Relaxed structures from a DFT study of vanadium on Hf's site in free-standing monolayer 1T-HfSe2

They can include metastable forms and reference structures, such as a clean host or a free molecule. Learned potentials proposed many of the starting structures, and made any amorphous part.

A slab (Hf35Se72V, net moment 1 μB), relaxed in HSE06:
108
Lattice="22.623 0 0 -11.3115 19.5921 0 0 0 19" pbc="T T F"
Se 5.629 1.084 7.948
Se 9.417 1.087 7.947
Se 13.201 1.088 7.942
Se 16.99 1.085 7.934
Se 0.004 4.341 7.947
Se 18.871 4.338 7.943
Se 11.309 4.352 7.948
Se 15.086 4.352 7.944
Se 9.423 7.618 7.948
Se 13.198 7.619 7.947
Se 16.974 7.615 7.949
Se -3.769 10.883 7.948
Se 0 10.879 7.948
Se 3.769 10.881 7.946
Se 7.541 10.89 7.942
Se 11.312 10.891 7.941
Se 15.082 10.892 7.945
Se 1.886 14.15 7.94
Se -5.66 14.158 7.945
Se -1.887 14.151 7.944
Se 5.66 14.156 7.938
Se 9.435 14.179 7.936
Se 13.19 14.181 7.941
Se -7.553 17.423 7.942
Se -3.779 17.419 7.946
Se -0.002 17.417 7.941
Se 3.777 17.418 7.937
Se 7.555 17.421 7.931
Se 1.785 1.032 7.998
Se 20.841 1.032 7.985
Se 3.752 4.334 7.952
Se 7.533 4.35 7.951
Se -1.88 7.609 7.953
Se 1.882 7.608 7.955
Se 5.648 7.612 7.951
Se 11.313 17.54 7.998
Hf 7.527 0.001 9.503
Hf 11.312 0.001 9.499
Hf 15.098 0.001 9.494
Hf 18.893 0.003 9.488
Hf 1.862 3.229 9.511
Hf 20.758 3.225 9.499
Hf 5.641 3.257 9.504
Hf 9.421 3.264 9.505
Hf 13.2 3.263 9.5
Hf 16.979 3.259 9.491
Hf -3.762 6.514 9.506
Hf -0.001 6.514 9.515
Hf 3.763 6.515 9.509
Hf 7.537 6.528 9.506
Hf 11.312 6.53 9.504
Hf 15.086 6.529 9.502
Hf -5.655 9.794 9.503
Hf -1.886 9.79 9.508
Hf 1.885 9.79 9.507
Hf 5.655 9.795 9.502
Hf 9.427 9.8 9.498
Hf 13.196 9.802 9.499
Hf -7.547 13.073 9.497
Hf -3.774 13.064 9.501
Hf 0.001 13.06 9.5
Hf 3.774 13.064 9.496
Hf 7.548 13.073 9.49
Hf 11.311 13.078 9.49
Hf -5.666 16.335 9.505
Hf -1.888 16.329 9.5
Hf 1.888 16.329 9.495
Hf 5.665 16.337 9.494
Hf -9.44 16.36 9.508
Hf 9.438 16.361 9.502
Hf -7.579 19.59 9.506
V 11.314 19.582 9.497
Se -0.003 2.051 11.009
Se 9.428 11.984 11.049
Se 3.778 15.244 11.049
Se 5.681 18.51 11.048
Se -9.527 18.561 11.013
Se 9.524 18.564 11.004
Se 3.76 2.167 11.069
Se 7.534 2.174 11.061
Se 11.313 2.175 11.058
Se 15.092 2.174 11.052
Se 18.862 2.166 11.056
Se -1.881 5.413 11.063
Se 1.878 5.416 11.069
Se 5.652 5.435 11.063
Se 9.425 5.441 11.062
Se 13.199 5.44 11.059
Se 16.971 5.432 11.057
Se -3.771 8.7 11.06
Se 0 8.701 11.065
Se 3.771 8.702 11.061
Se 7.542 8.711 11.058
Se 11.311 8.713 11.057
Se 15.081 8.708 11.057
Se -5.664 11.98 11.055
Se -1.886 11.974 11.058
Se 1.889 11.975 11.056
Se 5.664 11.982 11.051
Se 13.193 11.983 11.051
Se -3.776 15.243 11.057
Se 0.002 15.242 11.053
Se -7.557 15.257 11.06
Se 7.556 15.258 11.052
Se 11.31 15.251 11.058
Se -5.679 18.508 11.062
Se -1.891 18.506 11.055
Se 1.894 18.506 11.05

A slab (Hf35Se72V, net moment 3 μB), relaxed in HSE06:
108
Lattice="22.623 0 0 -11.3115 19.5921 0 0 0 19" pbc="T T F"
Se 5.647 1.079 7.934
Se 9.424 1.081 7.941
Se 13.199 1.081 7.941
Se 16.977 1.079 7.935
Se 0 4.356 7.931
Se 3.76 4.351 7.931
Se 7.54 4.353 7.928
Se 11.312 4.351 7.931
Se 15.084 4.353 7.928
Se 18.864 4.351 7.932
Se -1.878 7.621 7.947
Se 1.878 7.621 7.947
Se 5.649 7.622 7.939
Se 9.425 7.621 7.932
Se 13.199 7.621 7.932
Se 16.974 7.622 7.939
Se 7.536 10.891 7.942
Se 11.312 10.887 7.931
Se 15.087 10.891 7.941
Se 9.423 14.162 7.938
Se 13.2 14.162 7.938
Se -7.541 17.414 7.937
Se 7.541 17.414 7.938
Se 1.838 1.059 7.951
Se 20.785 1.058 7.953
Se -3.766 10.889 7.951
Se 0 10.887 7.958
Se 3.766 10.889 7.951
Se -5.653 14.157 7.952
Se -1.885 14.15 7.96
Se 1.885 14.15 7.96
Se 5.653 14.157 7.952
Se -3.775 17.409 7.951
Se 0 17.409 7.952
Se 3.775 17.409 7.952
Se 11.311 17.465 7.953
V 0 0.001 9.49
Hf 3.696 0.002 9.492
Hf 7.513 0.002 9.498
Hf 11.311 0.002 9.501
Hf 15.11 0.002 9.499
Hf 18.926 0.002 9.493
Hf -1.848 3.202 9.487
Hf 1.848 3.202 9.485
Hf 5.634 3.254 9.473
Hf 9.419 3.262 9.486
Hf 13.203 3.262 9.487
Hf 16.989 3.255 9.474
Hf -3.756 6.508 9.495
Hf 0 6.508 9.514
Hf 3.756 6.508 9.494
Hf 7.533 6.529 9.486
Hf 11.311 6.532 9.486
Hf 15.09 6.529 9.486
Hf -5.656 9.798 9.5
Hf -1.887 9.79 9.512
Hf 1.886 9.79 9.513
Hf 5.655 9.798 9.5
Hf 9.425 9.806 9.488
Hf 13.198 9.806 9.488
Hf -7.555 13.087 9.501
Hf -3.779 13.067 9.515
Hf 0 13.064 9.52
Hf 3.779 13.067 9.516
Hf 7.555 13.087 9.501
Hf 11.311 13.087 9.478
Hf -5.678 16.341 9.52
Hf -1.892 16.334 9.515
Hf 1.892 16.334 9.516
Hf 5.677 16.341 9.521
Hf -9.464 16.393 9.496
Hf 9.463 16.393 9.497
Se 0 2.126 11.026
Se 3.766 2.18 11.049
Se 7.533 2.186 11.046
Se 11.311 2.186 11.05
Se 15.089 2.186 11.047
Se 5.655 5.436 11.045
Se 9.425 5.445 11.043
Se 13.197 5.445 11.044
Se 16.967 5.437 11.045
Se 7.545 8.707 11.05
Se 11.311 8.711 11.045
Se 9.434 11.978 11.049
Se 13.188 11.978 11.049
Se -9.476 18.537 11.029
Se 9.476 18.537 11.03
Se 18.856 2.18 11.05
Se -1.887 5.429 11.053
Se 1.886 5.429 11.052
Se -3.775 8.703 11.058
Se -0.001 8.705 11.067
Se 3.774 8.702 11.057
Se 15.077 8.707 11.05
Se -5.665 11.974 11.06
Se -1.889 11.974 11.071
Se 1.888 11.974 11.071
Se 5.664 11.974 11.06
Se -7.556 15.247 11.059
Se -3.775 15.244 11.071
Se -0.001 15.246 11.072
Se 3.774 15.244 11.071
Se 7.555 15.247 11.06
Se 11.311 15.243 11.055
Se -5.67 18.518 11.057
Se -1.89 18.516 11.059
Se 1.889 18.516 11.06
Se 5.668 18.518 11.058

A slab (Hf35Se72V, charge -1, net moment 2 μB), relaxed in r2SCAN+rVV10:
108
Lattice="22.5286 0 0 -11.2643 19.5103 0 0 0 19" pbc="T T F"
Se 5.62 1.074 7.939
Se 9.384 1.076 7.943
Se 13.146 1.075 7.944
Se 16.909 1.072 7.942
Se 0 4.332 7.943
Se 3.74 4.33 7.939
Se 7.507 4.334 7.931
Se 11.265 4.332 7.932
Se 15.023 4.333 7.93
Se 18.789 4.33 7.94
Se 5.624 7.589 7.942
Se 9.384 7.589 7.932
Se 13.144 7.589 7.931
Se 16.905 7.589 7.941
Se 7.505 10.846 7.943
Se 11.264 10.843 7.931
Se 15.024 10.847 7.941
Se 9.384 14.107 7.942
Se 13.144 14.107 7.94
Se -7.512 17.344 7.944
Se 7.513 17.344 7.947
Se 1.828 1.055 7.958
Se 20.699 1.056 7.961
Se -1.868 7.585 7.953
Se 1.869 7.585 7.953
Se -3.748 10.842 7.951
Se 0.001 10.839 7.959
Se 3.75 10.843 7.953
Se -5.63 14.099 7.953
Se -1.877 14.091 7.959
Se 1.878 14.091 7.96
Se 5.63 14.1 7.955
Se -3.76 17.336 7.953
Se 0.001 17.336 7.954
Se 3.762 17.337 7.956
Se 11.264 17.399 7.961
V 0.001 -0.001 9.497
Hf 3.678 0 9.498
Hf 7.481 0.001 9.499
Hf 11.264 0 9.501
Hf 15.048 0 9.502
Hf 18.849 0.001 9.503
Hf -1.84 3.186 9.5
Hf 1.838 3.186 9.497
Hf 5.608 3.239 9.474
Hf 9.379 3.246 9.486
Hf 13.148 3.246 9.486
Hf 16.916 3.241 9.474
Hf -3.739 6.479 9.497
Hf 0.001 6.478 9.522
Hf 3.742 6.479 9.499
Hf 7.502 6.5 9.485
Hf 11.265 6.504 9.483
Hf 15.028 6.501 9.484
Hf -1.878 9.746 9.513
Hf 1.878 9.746 9.513
Hf -5.631 9.756 9.497
Hf 5.632 9.756 9.5
Hf 9.386 9.764 9.486
Hf 13.144 9.766 9.484
Hf -7.523 13.032 9.499
Hf -3.764 13.011 9.512
Hf 0 13.007 9.516
Hf 3.763 13.01 9.515
Hf 7.525 13.031 9.5
Hf 11.263 13.032 9.475
Hf -9.426 16.322 9.5
Hf -5.654 16.273 9.521
Hf -1.886 16.264 9.514
Hf 1.884 16.264 9.515
Hf 5.653 16.271 9.524
Hf 9.421 16.327 9.505
Se 0.001 2.111 11.037
Se 7.503 2.174 11.045
Se 11.265 2.174 11.047
Se 15.026 2.175 11.046
Se 5.634 5.411 11.044
Se 9.387 5.42 11.04
Se 13.142 5.42 11.039
Se 16.894 5.411 11.044
Se 7.515 8.668 11.047
Se 11.265 8.672 11.039
Se 15.015 8.668 11.045
Se 9.396 11.925 11.046
Se 13.134 11.925 11.044
Se -9.437 18.455 11.038
Se 9.438 18.456 11.041
Se 3.752 2.166 11.053
Se 18.777 2.167 11.055
Se -1.88 5.404 11.057
Se 1.88 5.403 11.057
Se -3.76 8.665 11.055
Se 0 8.667 11.067
Se 3.76 8.664 11.056
Se -5.64 11.922 11.055
Se -1.88 11.921 11.066
Se 1.88 11.921 11.067
Se 5.641 11.922 11.057
Se -7.524 15.181 11.058
Se -3.758 15.177 11.067
Se 0 15.177 11.067
Se 3.759 15.177 11.07
Se 7.525 15.18 11.06
Se 11.266 15.177 11.055
Se -5.645 18.437 11.057
Se -1.881 18.434 11.057
Se 1.88 18.434 11.058
Se 5.645 18.437 11.061

A slab (Hf35Se72V, charge -1, net moment 2 μB), relaxed in HSE06:
108
Lattice="22.623 0 0 -11.3115 19.5921 0 0 0 19" pbc="T T F"
Se 5.645 1.078 7.939
Se 9.423 1.08 7.941
Se 13.199 1.081 7.941
Se 16.978 1.079 7.94
Se 3.756 4.35 7.94
Se 18.867 4.35 7.941
Se 0 4.353 7.945
Se 7.538 4.352 7.929
Se 11.312 4.351 7.93
Se 15.085 4.353 7.93
Se 5.647 7.621 7.941
Se 9.424 7.621 7.93
Se 13.2 7.621 7.931
Se 16.976 7.621 7.943
Se 7.535 10.891 7.941
Se 11.312 10.888 7.929
Se 15.088 10.892 7.942
Se 9.423 14.164 7.94
Se 13.2 14.165 7.94
Se -7.541 17.415 7.945
Se 7.542 17.416 7.945
Se 1.839 1.061 7.963
Se 20.784 1.061 7.965
Se -1.877 7.618 7.955
Se 1.876 7.618 7.954
Se -3.765 10.888 7.954
Se 0 10.885 7.96
Se 3.765 10.888 7.952
Se -1.885 14.15 7.96
Se -5.653 14.158 7.955
Se 1.885 14.15 7.96
Se 5.653 14.159 7.954
Se -3.776 17.409 7.954
Se 0 17.409 7.953
Se 3.776 17.409 7.954
Se 11.311 17.469 7.964
V 0.001 -0.001 9.496
Hf 3.695 0 9.501
Hf 7.513 0.001 9.5
Hf 11.312 0 9.5
Hf 15.11 0.001 9.5
Hf 18.926 0.001 9.502
Hf -1.848 3.199 9.503
Hf 1.845 3.201 9.501
Hf 5.632 3.253 9.475
Hf 9.418 3.26 9.484
Hf 13.203 3.26 9.485
Hf 16.987 3.255 9.476
Hf -3.756 6.506 9.501
Hf 0 6.505 9.525
Hf 3.757 6.506 9.5
Hf 7.533 6.527 9.484
Hf 11.312 6.531 9.482
Hf 15.09 6.529 9.485
Hf -5.656 9.796 9.501
Hf -1.887 9.787 9.516
Hf 1.886 9.787 9.515
Hf 5.656 9.796 9.5
Hf 9.425 9.804 9.484
Hf 13.198 9.806 9.485
Hf -7.555 13.087 9.501
Hf -3.779 13.065 9.516
Hf 0 13.061 9.518
Hf 3.779 13.064 9.515
Hf 7.556 13.086 9.499
Hf 11.31 13.087 9.476
Hf -5.678 16.34 9.524
Hf -1.893 16.332 9.516
Hf 1.891 16.332 9.515
Hf 5.675 16.339 9.523
Hf -9.465 16.391 9.501
Hf 9.46 16.394 9.503
Se 0.001 2.121 11.038
Se 7.536 2.184 11.046
Se 11.311 2.184 11.047
Se 15.087 2.184 11.046
Se 5.659 5.434 11.045
Se 9.426 5.442 11.039
Se 13.196 5.443 11.04
Se 16.964 5.434 11.047
Se 7.547 8.705 11.046
Se 11.311 8.708 11.04
Se 15.076 8.705 11.048
Se 9.434 11.974 11.045
Se 13.188 11.974 11.046
Se -9.475 18.532 11.037
Se 9.474 18.531 11.038
Se 3.771 2.177 11.056
Se 18.852 2.177 11.057
Se -1.889 5.429 11.062
Se 1.889 5.428 11.061
Se -3.776 8.702 11.059
Se 0.001 8.705 11.071
Se 3.776 8.701 11.058
Se -5.664 11.972 11.059
Se -1.888 11.972 11.07
Se 1.888 11.972 11.069
Se 5.664 11.972 11.058
Se -7.555 15.243 11.061
Se -3.773 15.24 11.071
Se 0 15.241 11.07
Se 3.773 15.24 11.071
Se 7.554 15.242 11.061
Se 11.312 15.238 11.056
Se -5.666 18.514 11.061
Se -1.888 18.512 11.058
Se 1.888 18.512 11.058
Se 5.665 18.514 11.061

A slab (Hf35Se72V, charge -2, net moment 3 μB), relaxed in r2SCAN+rVV10:
108
Lattice="22.5286 0 0 -11.2643 19.5103 0 0 0 19" pbc="T T F"
Se 1.853 1.07 7.92
Se 5.623 1.07 7.943
Se 9.385 1.072 7.946
Se 13.143 1.073 7.945
Se 16.907 1.07 7.944
Se 20.675 1.071 7.921
Se 0.001 4.332 7.942
Se 3.738 4.333 7.941
Se 7.507 4.333 7.925
Se 11.264 4.33 7.926
Se 15.023 4.333 7.925
Se 18.792 4.334 7.942
Se 5.622 7.592 7.941
Se 9.383 7.59 7.924
Se 13.146 7.589 7.925
Se 16.907 7.591 7.942
Se 7.501 10.847 7.943
Se 11.264 10.844 7.923
Se 15.028 10.847 7.941
Se 9.379 14.105 7.94
Se 13.149 14.107 7.94
Se -7.51 17.345 7.943
Se 7.511 17.346 7.942
Se 11.263 17.372 7.919
Se -1.865 7.588 7.96
Se 1.865 7.588 7.959
Se -3.745 10.845 7.96
Se 0 10.842 7.972
Se 3.746 10.845 7.961
Se -5.625 14.102 7.96
Se -1.875 14.091 7.974
Se 1.877 14.092 7.975
Se 5.625 14.102 7.963
Se -3.76 17.333 7.963
Se 0.001 17.333 7.964
Se 3.76 17.333 7.964
V -0.001 0.003 9.501
Hf 3.627 0 9.5
Hf 7.466 0 9.506
Hf 11.265 0 9.506
Hf 15.064 0.001 9.505
Hf 18.9 0.003 9.501
Hf -1.814 3.144 9.5
Hf 1.816 3.144 9.499
Hf 5.594 3.227 9.464
Hf 9.374 3.243 9.48
Hf 13.153 3.243 9.48
Hf 16.932 3.232 9.464
Hf -3.732 6.464 9.501
Hf 0.002 6.461 9.535
Hf 3.735 6.464 9.5
Hf 7.495 6.497 9.477
Hf 11.265 6.504 9.471
Hf 15.033 6.499 9.478
Hf -1.879 9.739 9.525
Hf 1.879 9.74 9.524
Hf -5.631 9.755 9.5
Hf 5.632 9.755 9.502
Hf 9.385 9.77 9.478
Hf 13.145 9.772 9.477
Hf -7.531 13.047 9.5
Hf -3.769 13.013 9.525
Hf 0 13.006 9.533
Hf 3.769 13.013 9.527
Hf 7.532 13.045 9.502
Hf 11.262 13.049 9.463
Hf -5.67 16.28 9.538
Hf -1.89 16.268 9.528
Hf 1.889 16.268 9.53
Hf 5.669 16.282 9.539
Hf 9.447 16.367 9.497
Hf 13.076 16.366 9.495
Se 7.503 2.179 11.045
Se 11.265 2.179 11.046
Se 15.026 2.18 11.044
Se 5.639 5.41 11.041
Se 9.388 5.421 11.031
Se 13.14 5.422 11.032
Se 16.89 5.41 11.042
Se 7.519 8.666 11.042
Se 11.265 8.67 11.03
Se 15.01 8.667 11.042
Se 9.4 11.924 11.042
Se 13.129 11.923 11.04
Se 0.001 2.142 11.078
Se 3.752 2.166 11.059
Se 18.777 2.167 11.058
Se -1.883 5.403 11.059
Se 1.885 5.403 11.059
Se -3.763 8.665 11.06
Se 0.001 8.666 11.078
Se 3.764 8.664 11.06
Se -5.643 11.919 11.06
Se -1.881 11.92 11.078
Se 1.881 11.92 11.079
Se 5.644 11.919 11.062
Se -7.528 15.177 11.059
Se -3.759 15.177 11.08
Se 0 15.179 11.081
Se 3.761 15.177 11.081
Se 7.53 15.179 11.059
Se 11.265 15.179 11.055
Se -9.41 18.439 11.079
Se -5.645 18.441 11.061
Se -1.879 18.438 11.065
Se 1.88 18.438 11.065
Se 5.644 18.441 11.062
Se 9.412 18.439 11.077

A slab (Hf35Se72V, charge -2, net moment 3 μB), relaxed in HSE06:
108
Lattice="22.623 0 0 -11.3115 19.5921 0 0 0 19" pbc="T T F"
Se 1.884 1.087 7.918
Se 5.649 1.073 7.94
Se 9.422 1.074 7.937
Se 13.198 1.074 7.933
Se 16.976 1.074 7.935
Se 20.741 1.088 7.919
Se 11.31 4.349 7.913
Se 0.001 4.354 7.945
Se 3.754 4.355 7.939
Se 7.535 4.352 7.917
Se 15.088 4.351 7.915
Se 18.871 4.356 7.94
Se 5.642 7.626 7.941
Se 9.421 7.623 7.916
Se 13.202 7.621 7.914
Se 16.982 7.624 7.939
Se 7.529 10.894 7.943
Se 11.311 10.89 7.918
Se 15.095 10.893 7.937
Se 9.416 14.163 7.941
Se 13.205 14.164 7.937
Se -7.542 17.415 7.943
Se 7.542 17.415 7.942
Se 11.31 17.417 7.919
Se -1.871 7.621 7.967
Se 1.87 7.621 7.966
Se -3.758 10.891 7.964
Se 0 10.886 7.981
Se 3.759 10.89 7.967
Se -1.883 14.149 7.979
Se 1.885 14.147 7.979
Se -5.647 14.162 7.962
Se 5.648 14.159 7.966
Se -3.776 17.403 7.964
Se 0 17.401 7.961
Se 3.777 17.401 7.959
V 0.001 -0.001 9.502
Hf 7.494 0 9.502
Hf 11.312 0 9.496
Hf 15.13 0 9.494
Hf 18.978 0.002 9.499
Hf -1.821 3.156 9.504
Hf 1.822 3.155 9.502
Hf 5.617 3.242 9.462
Hf 17.005 3.244 9.46
Hf 9.413 3.256 9.467
Hf 13.208 3.255 9.464
Hf -3.746 6.488 9.504
Hf 0.001 6.486 9.543
Hf 3.747 6.488 9.502
Hf 7.526 6.525 9.469
Hf 11.312 6.531 9.461
Hf 15.097 6.525 9.468
Hf -5.656 9.796 9.499
Hf -1.888 9.78 9.534
Hf 1.887 9.78 9.535
Hf 5.656 9.796 9.505
Hf 9.425 9.811 9.471
Hf 13.2 9.813 9.467
Hf -7.565 13.104 9.498
Hf -3.785 13.068 9.531
Hf 0 13.061 9.539
Hf 3.785 13.066 9.535
Hf 7.565 13.102 9.505
Hf 11.31 13.106 9.462
Hf -5.694 16.349 9.539
Hf -1.898 16.336 9.531
Hf 1.897 16.336 9.529
Hf 5.693 16.349 9.538
Hf 9.487 16.437 9.504
Hf 13.131 16.435 9.5
Hf -7.667 19.59 9.503
Se 7.537 2.191 11.038
Se 11.312 2.19 11.033
Se 15.086 2.189 11.033
Se 5.665 5.431 11.038
Se 9.429 5.443 11.021
Se 13.195 5.442 11.019
Se 16.958 5.43 11.038
Se 7.554 8.7 11.039
Se 11.313 8.705 11.022
Se 15.071 8.7 11.036
Se 9.442 11.971 11.041
Se 13.184 11.97 11.036
Se 0.001 2.173 11.085
Se 3.772 2.177 11.06
Se 18.852 2.177 11.058
Se -1.894 5.428 11.066
Se 1.895 5.428 11.065
Se -3.784 8.7 11.064
Se -0.001 8.702 11.087
Se 3.782 8.698 11.065
Se -5.67 11.968 11.06
Se -1.891 11.972 11.086
Se 1.889 11.97 11.087
Se 5.669 11.967 11.066
Se -7.557 15.237 11.062
Se -3.775 15.242 11.083
Se 0.001 15.245 11.084
Se 3.776 15.243 11.083
Se 7.557 15.239 11.065
Se 11.312 15.238 11.06
Se -9.43 18.504 11.085
Se -5.663 18.518 11.064
Se -1.885 18.519 11.061
Se 1.888 18.519 11.057
Se 5.662 18.52 11.059
Se 9.428 18.506 11.085

A slab (Hf35Se72V, charge +1, net moment 4 μB), relaxed in HSE06:
108
Lattice="22.623 0 0 -11.3115 19.5921 0 0 0 19" pbc="T T F"
Se 5.645 1.08 7.938
Se 9.423 1.082 7.94
Se 13.199 1.082 7.94
Se 16.978 1.08 7.938
Se 3.757 4.348 7.938
Se 18.865 4.349 7.938
Se 0 4.352 7.94
Se 7.538 4.352 7.93
Se 11.311 4.351 7.931
Se 15.084 4.352 7.93
Se -1.878 7.617 7.949
Se 1.878 7.617 7.949
Se 5.648 7.62 7.939
Se 9.424 7.62 7.931
Se 13.199 7.621 7.931
Se 16.974 7.62 7.94
Se -3.766 10.887 7.948
Se 3.766 10.887 7.947
Se 7.537 10.89 7.939
Se 11.311 10.888 7.93
Se 15.086 10.891 7.94
Se -5.654 14.158 7.949
Se 5.654 14.158 7.948
Se 9.424 14.164 7.938
Se 13.199 14.164 7.939
Se -7.543 17.416 7.94
Se -3.776 17.41 7.949
Se 0 17.411 7.948
Se 3.776 17.411 7.949
Se 7.543 17.417 7.94
Se 1.837 1.06 7.961
Se 20.786 1.061 7.961
Se 0 10.884 7.953
Se -1.886 14.15 7.953
Se 1.885 14.15 7.953
Se 11.311 17.47 7.962
V 0 0 9.497
Hf 3.698 -0.001 9.501
Hf 7.514 0 9.5
Hf 11.311 0 9.5
Hf 15.109 0.001 9.5
Hf 18.924 0.001 9.5
Hf -1.849 3.202 9.5
Hf 1.848 3.203 9.5
Hf 5.634 3.253 9.48
Hf 9.419 3.261 9.488
Hf 13.203 3.261 9.488
Hf 16.987 3.254 9.48
Hf -3.757 6.507 9.5
Hf 0 6.507 9.52
Hf 3.757 6.507 9.5
Hf 7.533 6.527 9.488
Hf 11.311 6.531 9.486
Hf 15.089 6.528 9.488
Hf -5.656 9.796 9.5
Hf -1.887 9.788 9.512
Hf 1.886 9.788 9.512
Hf 5.656 9.796 9.5
Hf 9.425 9.804 9.488
Hf 13.198 9.805 9.488
Hf -7.555 13.085 9.5
Hf -3.778 13.065 9.512
Hf 0 13.061 9.513
Hf 3.778 13.065 9.511
Hf 7.554 13.084 9.499
Hf 11.311 13.086 9.48
Hf -5.676 16.339 9.52
Hf -1.892 16.332 9.512
Hf 1.891 16.332 9.512
Hf 5.676 16.339 9.52
Hf -9.462 16.39 9.501
Hf 9.46 16.39 9.501
Se 0 2.12 11.039
Se 9.426 5.442 11.047
Se 13.197 5.442 11.047
Se 11.311 8.708 11.047
Se -9.475 18.532 11.039
Se 9.475 18.532 11.039
Se 3.768 2.176 11.06
Se 7.535 2.182 11.051
Se 11.311 2.182 11.052
Se 15.087 2.182 11.051
Se 18.854 2.176 11.06
Se -1.887 5.429 11.062
Se 1.887 5.429 11.062
Se 5.657 5.435 11.051
Se 16.965 5.435 11.051
Se -3.775 8.702 11.06
Se 0 8.704 11.07
Se 3.775 8.702 11.06
Se 7.545 8.705 11.052
Se 15.077 8.705 11.052
Se -5.663 11.972 11.06
Se -1.888 11.972 11.069
Se 1.887 11.972 11.068
Se 5.663 11.972 11.06
Se 9.433 11.975 11.051
Se 13.189 11.975 11.051
Se -7.554 15.244 11.062
Se -3.773 15.24 11.07
Se 0 15.241 11.069
Se 3.773 15.24 11.07
Se 7.553 15.243 11.062
Se 11.311 15.241 11.06
Se -5.667 18.512 11.062
Se -1.888 18.51 11.06
Se 1.888 18.51 11.06
Se 5.666 18.512 11.062

A slab (Hf35Se72V, charge +1), relaxed in HSE06:
108
Lattice="22.623 0 0 -11.3115 19.5921 0 0 0 19" pbc="T T F"
Se 16.992 1.078 7.944
Se 0.034 4.327 7.942
Se 18.845 4.341 7.91
Se -1.896 7.605 7.934
Se 1.885 7.603 7.946
Se 16.963 7.609 7.948
Se -3.782 10.88 7.94
Se -0.006 10.88 7.934
Se 3.772 10.884 7.944
Se -5.674 14.149 7.94
Se -1.894 14.149 7.937
Se 1.886 14.152 7.94
Se 5.661 14.163 7.949
Se 9.431 14.178 7.948
Se 13.181 14.151 7.915
Se -0.001 17.418 7.948
Se 3.783 17.414 7.949
Se 7.558 17.423 7.945
Se -7.547 17.457 7.947
Se 1.747 1.006 7.995
Se 20.893 1.014 8.02
Se 5.605 1.095 7.964
Se 9.402 1.091 7.961
Se 13.192 1.086 7.955
Se 3.751 4.305 7.963
Se 7.526 4.344 7.978
Se 11.302 4.349 7.967
Se 15.079 4.348 7.951
Se 5.646 7.596 7.957
Se 9.418 7.613 7.966
Se 13.188 7.615 7.96
Se 7.537 10.884 7.953
Se 11.306 10.887 7.954
Se 15.07 10.889 7.95
Se -3.785 17.424 7.952
Se 11.325 17.59 8.026
Hf 20.695 3.247 9.411
Hf 13.162 16.293 9.416
Hf 16.956 3.243 9.497
Hf 1.905 3.326 9.541
Hf 9.43 3.269 9.534
Hf 13.194 3.26 9.515
Hf -0.03 6.533 9.486
Hf 7.546 6.533 9.532
Hf 11.316 6.533 9.525
Hf 15.079 6.524 9.514
Hf 18.843 6.529 9.511
Hf 3.779 6.563 9.507
Hf -1.89 9.8 9.492
Hf 1.877 9.799 9.488
Hf 5.661 9.821 9.506
Hf 9.42 9.796 9.514
Hf 13.189 9.797 9.516
Hf 16.957 9.789 9.502
Hf -3.769 13.056 9.495
Hf 0.006 13.065 9.494
Hf 3.774 13.068 9.5
Hf 7.551 13.096 9.498
Hf 11.285 13.062 9.503
Hf 15.077 13.052 9.517
Hf -5.668 16.3 9.491
Hf -1.887 16.318 9.493
Hf 1.893 16.327 9.503
Hf 5.674 16.338 9.517
Hf 9.455 16.393 9.514
Hf -7.475 19.581 9.542
Hf -3.736 19.585 9.512
Hf 0.025 19.586 9.51
Hf 3.807 19.584 9.5
Hf 7.616 19.587 9.507
V 0.251 0.131 9.574
Hf 5.666 3.273 9.553
Se -0.013 2.026 11.003
Se 18.886 2.189 11.045
Se -1.879 5.395 11.033
Se -0.006 8.695 11.047
Se -7.579 15.269 11.039
Se -9.561 18.569 11.012
Se 9.553 18.578 10.995
Se 3.747 2.164 11.083
Se 7.533 2.159 11.085
Se 11.314 2.166 11.076
Se 15.097 2.168 11.064
Se 1.85 5.415 11.085
Se 5.635 5.446 11.083
Se 9.42 5.44 11.087
Se 13.197 5.436 11.075
Se 16.972 5.428 11.057
Se -3.77 8.699 11.055
Se 3.751 8.694 11.063
Se 7.531 8.716 11.073
Se 11.305 8.711 11.076
Se 15.081 8.707 11.066
Se -5.663 11.978 11.058
Se -1.891 11.969 11.05
Se 1.881 11.969 11.051
Se 5.655 11.976 11.06
Se 9.423 11.99 11.066
Se 13.186 11.983 11.061
Se -3.784 15.239 11.052
Se -0.005 15.236 11.053
Se 3.776 15.241 11.06
Se 7.564 15.257 11.066
Se 11.339 15.263 11.05
Se -5.698 18.488 11.09
Se -1.906 18.494 11.068
Se 1.888 18.502 11.062
Se 5.685 18.516 11.064
